Relaxed crystal structures

Rb3PSe4 (I-43m), relaxed in r2SCAN+rVV10:
{"group": "I-43m", "cell": {"a": 8.126}, "sites": [["Rb", "6b", 0, 0.5, 0.5], ["P", "2a", 0, 0, 0], ["Se", "8c", 0.1584, 0.1584, 0.1584]]}

Cs3PS4 (I-43m), relaxed in r2SCAN+rVV10:
{"group": "I-43m", "cell": {"a": 8.215}, "sites": [["Cs", "6b", 0, 0.5, 0.5], ["P", "2a", 0, 0, 0], ["S", "8c", 0.145, 0.145, 0.145]]}

Li3PS4 (P-43m), relaxed in r2SCAN+rVV10:
{"group": "P-43m", "cell": {"a": 5.925}, "sites": [["Li", "3d", 0.5, 0, 0], ["P", "1a", 0, 0, 0], ["S", "4e", 0.1999, 0.1999, 0.1999]]}

Na3PS4 (P-43m), relaxed in r2SCAN+rVV10:
{"group": "P-43m", "cell": {"a": 6.752}, "sites": [["Na", "3d", 0.5, 0, 0], ["P", "1a", 0, 0, 0], ["S", "4e", 0.1759, 0.1759, 0.1759]]}

Na3PS4 (I-42m), relaxed in r2SCAN+rVV10:
{"group": "I-42m", "cell": {"a": 7.147, "c": 7.14}, "sites": [["Na", "2b", 0, 0, 0.5], ["Na", "4d", 0, 0.5, 0.25], ["P", "2a", 0, 0, 0], ["S", "8i", 0.1669, 0.1669, 0.1637]]}

Li3PS4 (P63mc), relaxed in r2SCAN+rVV10:
{"group": "P6_3mc", "cell": {"a": 7.594, "c": 6.221}, "sites": [["Li", "6c", 0.8252, 0.1748, 0], ["P", "2b", "1/3", "2/3", 0.0015], ["S", "2b", "1/3", "2/3", 0.3283], ["S", "6c", 0.1859, 0.8141, 0.8906]]}
